Relaxed structures: amorphous Ga49Si29In22 oxide

A learned potential made each cell by melting and quenching, and DFT then relaxed it at 0 K.

A cell of the glass, with its volume free (Ga18In8O61Si11), relaxed in r2SCAN+rVV10:
98
Lattice="10.7991 0 0 0 10.7991 0 0 0 10.7991" pbc="T T T"
Ga 5.222 7.223 0.135
In 1.975 10.709 0.113
O 3.482 6.567 0.209
O 1.609 1.9 0.277
O 8.1 2.609 0.253
O 1.933 8.768 0.663
O 3.807 4.129 0.766
O 9.026 6.405 0.837
In 8.153 0.276 0.904
In 7.66 4.624 0.962
O 4.168 10.699 1.038
O 6.119 5.976 1.115
O 9.132 9.233 1.174
Ga 0.048 5.709 1.344
Si 3.378 5.539 1.484
Ga 4.299 2.557 1.745
O 5.126 8.329 1.692
Ga 1.036 2.689 1.795
Si 8.988 7.785 1.813
O 10.46 3.952 1.891
O 1.848 5.458 2.076
Si 5.008 9.885 2.204
O 6.478 10.525 2.281
O 10.56 7.378 2.398
Ga 1.202 8.58 2.377
O 0.875 10.367 2.488
O 8.332 1.384 2.746
O 2.693 2.485 2.664
O 7.719 7.593 2.747
Ga 5.983 6.946 2.802
O 4.196 5.887 2.862
O 7.848 4.202 3.008
O 5.435 2.399 3.067
Ga 9.265 2.939 3.107
O 0.072 1.843 3.196
O 4.188 10.16 3.53
Ga 6.674 1.141 3.555
O 2.246 7.939 3.706
Si 0.442 0.364 3.841
In 2.284 5.887 4.184
Ga 2.685 2.152 4.48
O 5.759 7.671 4.54
O 10.042 10.406 4.636
O 1.678 0.669 4.829
Ga 7.783 4.469 4.926
In 3.822 8.73 4.896
O 9.426 3.46 4.956
O 1.999 3.881 4.972
O 7.989 6.245 5.005
O 0.342 5.793 5.224
O 6.519 0.657 5.267
Si 7.12 7.482 5.484
O 8.036 8.829 5.479
Ga 0.192 3.94 5.753
O 3.378 6.858 5.769
Si 9.469 9.472 5.844
O 3.785 2.237 5.951
O 6.52 3.826 6.006
O 10.552 8.268 6.073
Ga 5.053 0.893 6.276
Si 10.751 6.725 6.526
O 4.051 10.051 6.495
Ga 2.772 3.413 7.041
O 6.559 7.211 7.008
O 0.921 3.051 7.191
O 9.318 10.322 7.239
Si 2.927 6.531 7.273
O 9.621 5.979 7.357
O 1.31 6.589 7.458
Ga 6.486 3.341 7.725
O 3.407 5.054 7.653
O 6.352 9.611 7.827
O 5.737 1.556 7.879
Ga 4.426 9.33 8.153
In 7.545 0.486 8.343
O 8.149 2.571 8.297
O 3.267 7.801 8.277
Si 6.82 8.113 8.331
O 2.86 2.734 8.812
Ga 10.269 10.035 8.882
O 1.018 0.293 9.039
Ga 1.051 2.191 9.068
O 5.715 4.246 9.123
O 8.167 8.014 9.117
O 0.035 8.345 9.176
O 5.529 7.933 9.349
In 9.548 6.503 9.374
O 3.869 10.546 9.424
O 10.419 3.06 9.693
Si 8.838 3.16 9.669
Ga 4.212 3.536 9.738
O 9.053 0.265 9.793
O 8.414 4.748 9.762
In 1.777 7.47 9.838
O 6.461 0.03 10.313
Si 4.938 0.437 10.443
O 0.58 5.894 10.389
O 4.736 2.015 10.775

A cell of the glass, with its volume free (Ga19In9O64Si11), relaxed in r2SCAN+rVV10:
103
Lattice="10.9011 0 0 0 10.9011 0 0 0 10.9011" pbc="T T T"
O 8.172 7.125 0.253
O 1.157 10.359 0.538
O 6.286 1.818 0.565
Si 1.362 7.109 0.845
O 2.976 7.277 0.812
Ga 7.938 0.529 0.907
O 0.911 5.496 0.935
O 8.357 4.811 1.068
O 9.254 10.046 1.063
O 5.773 8.291 1.278
In 3.065 9.736 1.302
O 5.675 5.577 1.501
In 6.758 3.677 1.555
Ga 6.995 6.905 1.635
O 3.948 0.566 1.798
Si 5.378 1.2 1.795
Ga 10.843 10.203 2.028
O 8.507 1.947 2.155
O 10.61 3.549 2.194
Ga 4.196 6.552 2.231
O 0.746 7.778 2.164
O 6.538 0.168 2.397
O 5.23 2.61 2.67
Ga 1.343 4.332 2.764
O 3.101 5.044 2.75
O 10.855 1.013 2.921
Si 9.878 2.274 2.907
In 9.329 5.202 2.919
O 3.598 8.363 3.042
O 1.72 10.151 3.038
O 8.099 6.842 3.183
O 2.217 2.749 3.508
Ga 3.887 3.516 3.52
O 10.07 9.357 3.514
O 7.529 4.109 3.583
Ga 1.725 8.402 3.568
O 0.305 5.471 3.85
O 5.097 6.577 4.009
Ga 6.72 10.793 4.219
O 6.588 8.891 4.348
In 1.501 0.864 4.368
O 9.848 2.759 4.52
Ga 4.791 8.448 4.534
Si 6.684 3.451 4.792
O 5.15 4.057 4.825
Ga 7.697 7.518 4.844
O 6.74 1.809 4.867
O 4.955 10.69 4.891
O 8.458 0.078 5.045
Si 9.693 9.858 4.969
O 1.805 7.797 5.222
Ga 4.538 5.772 5.63
O 9.05 8.526 5.661
O 0.067 10.485 5.745
In 0.916 6.056 5.797
O 2.622 10.688 5.786
O 2.802 4.702 5.923
O 3.755 2.07 5.982
O 1.195 2.534 5.951
Si 10.538 3.124 5.972
Si 4.082 0.424 6.109
O 7.397 3.696 6.238
O 4.423 7.675 6.178
Ga 8.03 1.553 6.257
Si 2.647 3.161 6.534
O 10.559 4.621 6.501
O 7.8 6.525 6.466
In 1.478 9.201 6.842
O 9.658 2.224 6.994
O 10.9 7.565 7.128
Ga 7.055 5.077 7.425
O 5.236 5.448 7.375
Ga 8.99 7.716 7.445
O 4.657 10.877 7.536
O 7.476 1.133 7.899
O 2.362 7.572 8.036
O 2.589 3.135 8.128
In 4.347 7.233 8.225
O 7.938 8.884 8.356
O 1.991 10.214 8.595
Ga 0.7 6.996 8.797
Ga 8.093 10.644 8.908
In 9.155 2.667 9.026
O 7.818 4.438 8.98
O 9.589 6.738 9.043
O 10.077 9.989 9.015
Ga 3.694 10.763 9.067
O 1.389 5.377 9.205
O 0.64 1.713 9.252
Si 2.129 2.358 9.5
O 5.753 7.676 9.563
Ga 0.628 10.808 9.721
O 3.293 1.376 9.955
O 8.727 1.098 10.202
O 10.18 4.153 10.169
Ga 8.728 5.528 10.237
Si 0.822 4.563 10.446
In 9.291 8.614 10.383
O 4.322 9.667 10.442
O 0.572 7.794 10.506
O 6.975 10.023 10.504
Si 5.788 8.878 10.643
O 1.882 3.386 10.748

A cell of the glass, with its volume free (Ga18In8O61Si11), relaxed in r2SCAN+rVV10:
98
Lattice="10.85 0 0 0 10.85 0 0 0 10.85" pbc="T T T"
O 10.211 5.156 0.111
O 1.568 8.375 0.061
In 6.729 4.078 0.365
In 0.156 9.75 0.373
O 5.799 5.908 0.497
O 8.802 1.229 1.036
O 5.66 0.151 1.216
Si 8.172 7.972 1.219
O 3.915 7.996 1.259
O 9.124 9.304 1.371
O 0.759 2.555 1.53
Si 9.674 5.323 1.621
In 4.473 1.936 1.822
O 8.563 4.15 1.872
O 8.826 6.699 1.908
Ga 5.195 6.905 1.855
O 6.645 8.188 1.874
O 6.354 2.854 1.958
O 0.125 0.038 2.301
O 3.82 3.869 2.364
Ga 9.036 0.099 2.467
O 2.629 0.825 2.57
Si 1.077 1.377 2.556
Ga 5.943 9.839 2.581
O 10.843 5.373 2.703
Ga 7.878 2.865 3.019
O 4.435 6.319 3.415
O 1.429 7.589 3.444
O 7.571 10.13 3.438
Si 3.643 4.848 3.59
O 8.865 1.477 3.722
O 4.576 9.49 3.735
O 4.945 1.349 3.811
Si 0.852 6.142 3.84
O 0.812 2.081 3.997
O 2.145 5.166 4.031
Ga 3.498 0.205 4.148
In 3.191 8.005 4.383
O 6.998 3.419 4.629
Ga 5.294 2.701 5.025
O 4.286 4.292 5.021
Ga 7.675 9.492 5.148
O 2.426 9.879 5.11
O 0.048 6.196 5.246
O 7.2 7.806 5.182
O 9.316 3.444 5.405
Si 1.331 2.181 5.5
O 2.853 1.597 5.571
In 9.145 1.382 5.864
Si 7.708 3.851 6.115
O 1.182 3.631 6.182
Ga 10.301 4.793 6.181
O 3.595 7.109 6.236
O 0.388 1.101 6.333
O 8.373 5.333 6.449
O 8.264 10.511 6.445
O 5.379 1.595 6.481
Ga 1.332 10.304 6.511
Ga 4.65 5.46 6.609
Ga 7.569 6.945 6.715
O 10.842 9.153 6.661
O 6.084 4.15 6.784
Ga 3.792 1.115 7.227
O 7.955 2.606 7.214
O 5.929 6.604 7.516
O 3.131 5.179 7.808
O 8.942 7.724 7.788
O 2.588 10.651 7.847
Ga 2.733 7.017 7.923
Si 10.555 8.235 7.943
Ga 1.636 4.084 7.966
O 10.641 4.604 8.05
O 2.925 2.53 8.223
O 0.935 7.22 8.154
In 6.122 2.62 8.287
O 4.811 0.946 8.871
O 6.426 8.909 8.927
Ga 8.301 9.082 9.14
O 10.213 9.146 9.296
Ga 9.405 4.538 9.44
O 7.624 4.941 9.483
In 6.138 6.84 9.531
O 3.697 7.408 9.486
O 8.11 0.061 9.612
Ga 2.741 0.368 9.676
Si 3.37 3.099 9.748
O 4.819 3.79 9.734
O 9.696 2.537 9.823
O 1.812 3.758 9.921
O 7.088 2.275 10.123
In 5.785 10.481 10.077
O 0.973 0.622 10.211
Si 8.479 1.472 10.348
O 3.697 9.854 10.391
O 8.012 7.729 10.483
Ga 0.575 2.432 10.623
Si 3.15 8.341 10.747
O 3.333 1.867 10.826

A cell of the glass, with its volume free (Ga18In8O61Si11), relaxed in r2SCAN+rVV10:
98
Lattice="10.7145 0 0 0 10.7145 0 0 0 10.7145" pbc="T T T"
Ga 4.511 10.113 0.02
O 7.872 4.265 0.204
Si 7.413 0.24 0.296
Ga 1.593 0.351 0.365
Si 6.429 4.937 0.481
In 0.068 8.045 0.558
O 2.114 1.909 1.025
O 5.641 3.682 1.194
O 3.62 6.938 1.151
In 9.399 3.445 1.63
O 1.172 9.618 1.596
O 6.468 6.096 1.681
O 4.62 9.838 1.772
O 7.699 0.372 1.886
O 9.185 8.476 1.873
O 9.568 5.551 2.073
Ga 8.222 6.796 2.058
Si 2.048 2.833 2.33
O 0.82 3.891 2.279
O 3.38 3.804 2.398
O 1.18 7.282 2.534
Si 4.936 3.373 2.595
In 4.589 6.367 2.803
Ga 0.46 5.597 2.927
Ga 9.123 9.911 3.035
O 5.139 1.875 3.146
Si 1.333 8.832 3.056
In 5.982 10.596 3.071
O 10.096 0.722 3.241
O 8.994 3.078 3.558
O 2.038 1.936 3.661
O 5.378 4.506 3.741
O 7.896 6.837 3.911
O 5.445 7.93 3.929
O 2.553 9.347 3.973
O 0.035 9.04 4.089
O 7.578 9.456 4.079
Si 9.579 1.809 4.355
In 3.608 1.143 4.55
Si 6.992 7.973 4.525
O 3.284 6.704 4.578
O 0.798 5.389 4.731
O 4.926 10.314 4.908
Ga 3.937 8.62 4.96
O 8.388 1.062 5.198
O 0.055 2.206 5.486
Ga 5.796 4.103 5.503
Si 2.055 6.118 5.485
O 4.801 2.609 5.899
O 7.553 4.021 5.893
Ga 0.425 8.769 5.886
O 6.755 7.892 6.141
O 1.478 7.369 6.346
O 2.806 1.341 6.497
O 2.476 4.898 6.497
Ga 8.652 10.644 6.563
O 9.556 9.012 6.748
In 0.378 3.96 6.767
O 5.303 5.468 6.8
Ga 0.967 1.177 6.883
O 3.852 8.728 6.87
O 1.33 10.008 7.131
Si 4.087 2.019 7.285
Ga 6.752 6.503 7.424
Si 7.835 3.811 7.47
In 5.683 9.389 7.499
O 9.929 0.649 7.714
O 7.271 10.598 7.747
O 9.273 3.216 7.848
Ga 3.827 4.891 7.824
O 4.896 0.773 7.96
O 0.037 5.57 8.001
O 7.963 5.345 8.092
O 0.998 2.49 8.168
O 6.645 3.014 8.189
O 3.831 3.18 8.351
Ga 2.806 9.306 8.393
Ga 10.568 9.736 8.532
O 6.922 7.887 8.642
Ga 6.591 1.329 8.78
O 3.126 6.205 8.907
Ga 1.297 6.544 8.883
O 1.321 8.418 9.144
Ga 10.116 1.934 9.216
O 9.478 8.636 9.527
O 4.487 8.662 9.454
In 9.472 5.134 9.733
O 5.608 5.577 9.934
Si 7.963 8.165 9.864
O 2.926 10.592 9.859
O 0.142 0.275 9.999
O 8.245 1.173 9.977
Ga 4.312 6.886 10.225
O 5.888 0.704 10.484
O 10.235 3.264 10.494
O 0.45 6.212 10.515
O 8.277 6.83 10.71
O 7.275 9.353 10.713

A cell of the glass, with its volume free (Ga19In9O64Si11), relaxed in r2SCAN+rVV10:
103
Lattice="10.9772 0 0 0 10.9772 0 0 0 10.9772" pbc="T T T"
O 5.797 5.787 0.089
Ga 5.941 8.531 0.443
Si 0.673 2.789 0.498
O 10.117 9.618 0.469
In 8.727 0.333 0.587
O 0.446 4.389 0.572
O 7.572 7.744 0.563
O 3.815 0.431 0.824
O 2.858 5.821 0.902
O 10.88 7.047 1.018
Ga 7.534 5.942 1.066
In 4.854 4.359 1.46
O 4.505 7.799 1.535
O 1.604 10.132 1.465
O 7.68 1.758 1.592
O 7.01 4.266 1.794
O 5.703 9.879 1.848
Ga 2.883 1.491 2.016
O 1.113 2.194 1.982
Si 3.409 6.742 2.119
In 10.502 5.272 2.208
In 3.56 9.67 2.229
In 0.451 8.6 2.266
O 3.92 2.911 2.516
Si 7.92 3.047 2.475
O 9.564 3.355 2.637
O 8.684 6.193 2.584
O 8.194 10.328 2.608
O 2.369 7.809 2.812
O 4.154 5.619 3.069
Si 6.699 9.792 3.121
O 10.519 0.393 3.267
O 3.039 0.33 3.484
Ga 10.941 2.215 3.525
O 6.94 8.291 3.626
O 9.942 8.764 3.717
Si 9.399 10.34 3.744
O 0.709 5.535 3.864
Ga 8.49 7.42 3.941
O 7.287 2.93 3.958
O 5.994 10.741 4.184
In 3.43 3.878 4.288
O 1.562 2.885 4.521
O 10.084 2.431 5.226
O 8.707 10.63 5.158
Ga 2.822 0.19 5.312
O 2.525 9.357 5.342
Si 6.663 3.253 5.415
Si 1.155 5.728 5.384
O 5.1 3.588 5.452
O 2.784 5.406 5.601
O 8.699 6.719 5.573
Ga 6.186 0.068 5.92
O 0.996 7.24 5.884
Ga 8.882 1.286 5.96
O 4.422 0.646 6.203
O 7.083 1.817 6.197
Ga 0.692 2.709 6.208
O 7.513 4.41 6.157
O 6.109 6.692 6.211
O 1.522 0.972 6.386
O 0.41 4.701 6.454
Si 7.553 6.028 6.469
Si 1.789 8.509 6.487
In 4.253 6.287 6.797
O 0.741 9.322 7.349
O 6.652 10.121 7.361
O 9.703 0.787 7.485
O 3.031 7.937 7.508
Ga 4.408 1.023 7.996
O 8.047 6.107 8.05
O 3.174 2.393 8.096
O 0.518 2.64 8.147
Ga 10.29 10.103 8.055
Ga 1.703 1.074 8.276
Ga 0.142 4.881 8.316
O 4.605 5.545 8.632
O 3.085 10.774 8.61
O 9.46 3.915 8.688
O 8.918 9.259 8.885
Ga 7.418 10.653 8.9
O 1.88 4.973 9.043
Ga 9.883 2.001 9.058
Si 8.264 4.926 9.148
O 10.749 6.541 9.143
Ga 3.228 8.996 9.092
O 5.704 1.024 9.223
O 0.431 0.119 9.331
O 6.858 4.127 9.271
Ga 2.902 3.534 9.493
O 8.397 1.079 9.629
Si 5.484 4.847 9.743
O 4.735 9.193 10.131
O 1.805 8.498 10.159
In 9.379 7.764 10.325
O 4.516 3.688 10.426
O 1.995 2.395 10.626
O 8.663 5.576 10.589
In 1.359 6.378 10.552
Ga 5.217 0.078 10.706
O 6.953 10.229 10.72
Ga 0.861 10.025 10.763
O 10.343 2.01 10.943

A cell of the glass, with its volume free (Ga20In8O64Si11), relaxed in r2SCAN+rVV10:
103
Lattice="10.9674 0 0 0 10.9674 0 0 0 10.9674" pbc="T T T"
Ga 3.586 1.687 0.265
O 7.228 10.482 0.266
O 5.226 6.102 0.38
O 3.53 4.004 0.667
In 5.699 3.711 0.823
O 0.394 7.629 1.005
O 1.985 1.662 1.084
Ga 10.445 10.569 1.239
O 9.686 1.212 1.414
Si 2.451 5.078 1.366
O 9.412 9.118 1.818
O 4.764 1.756 1.894
In 7.143 9.433 1.973
O 1.113 4.604 2.11
O 9.21 6.535 2.15
Si 10.261 7.729 2.178
O 3.261 6.075 2.333
Ga 5.101 6.384 2.256
O 8.756 3.381 2.49
O 5.732 8.09 2.468
O 5.932 4.636 2.599
O 0.754 10.645 2.573
Ga 1.738 1.37 2.805
Si 9.599 2.031 2.795
Ga 8.946 5.042 3.095
Si 4.733 0.871 3.22
O 5.791 10.624 3.329
O 0.163 2.333 3.434
O 3.207 0.304 3.585
O 0.118 7.775 3.627
In 1.721 9.321 3.69
Ga 1.04 4.081 3.841
O 8.788 1.167 3.927
O 7.96 9.033 3.919
O 2.587 2.953 4.011
O 7.68 5.809 4.216
O 3.248 8.204 4.166
O 5.128 6.405 4.286
In 5.248 8.813 4.438
O 5.061 1.923 4.504
Ga 6.097 4.774 4.496
O 10.288 4.801 4.465
Ga 8.807 10.505 4.683
Ga 3.367 6.467 4.821
O 1.757 5.596 4.87
Ga 7.902 7.471 4.903
Si 3.803 2.851 5.086
Ga 0.103 6.533 5.179
O 4.463 4.259 5.53
O 10.221 9.739 5.495
O 7.265 3.736 5.597
O 1.7 10.338 5.676
O 9.347 7.011 5.908
O 7.593 10.854 6.037
O 6.588 8.089 6.056
O 4.582 9.767 6.213
In 7.006 1.828 6.271
In 9.201 4.322 6.333
Ga 3.283 0.058 6.356
O 3.281 1.992 6.378
O 0.97 7.918 6.415
Si 0.502 9.519 6.439
O 3.942 7.007 6.639
O 10.944 5.521 6.964
O 9.048 2.339 7.111
Ga 7.323 9.435 7.143
Ga 4.409 5.6 7.714
Ga 4.735 8.455 7.719
O 5.689 1.484 7.792
Ga 1.321 6.6 7.779
Ga 9.557 6.923 7.801
O 0.323 9.978 7.945
O 8.723 8.571 8.045
O 3.244 0.298 8.17
Ga 4.054 2.242 8.214
O 8.581 5.332 8.188
O 2.593 5.486 8.321
O 6.136 9.537 8.543
O 4.598 4.046 8.595
Si 9.165 1.76 8.658
O 8.178 0.486 8.844
O 5.581 6.735 8.75
O 3.322 8.758 8.899
O 10.697 1.308 9.012
O 0.06 7.213 9.014
Si 0.26 10.777 9.335
O 2.744 2.471 9.531
Si 3.124 10.261 9.451
O 8.693 3.007 9.589
In 6.148 0.499 9.685
Si 8.615 4.617 9.696
Ga 2.938 4.291 9.76
In 8.286 9.295 9.928
O 1.657 10.55 10.091
Si 6.321 6.463 10.218
O 7.114 4.948 10.289
O 5.332 2.262 10.438
O 10.215 10.073 10.41
O 4.17 10.87 10.54
O 9.801 5.187 10.581
O 7.414 7.563 10.631
Ga 0.196 6.371 10.682
O 1.865 5.549 10.834
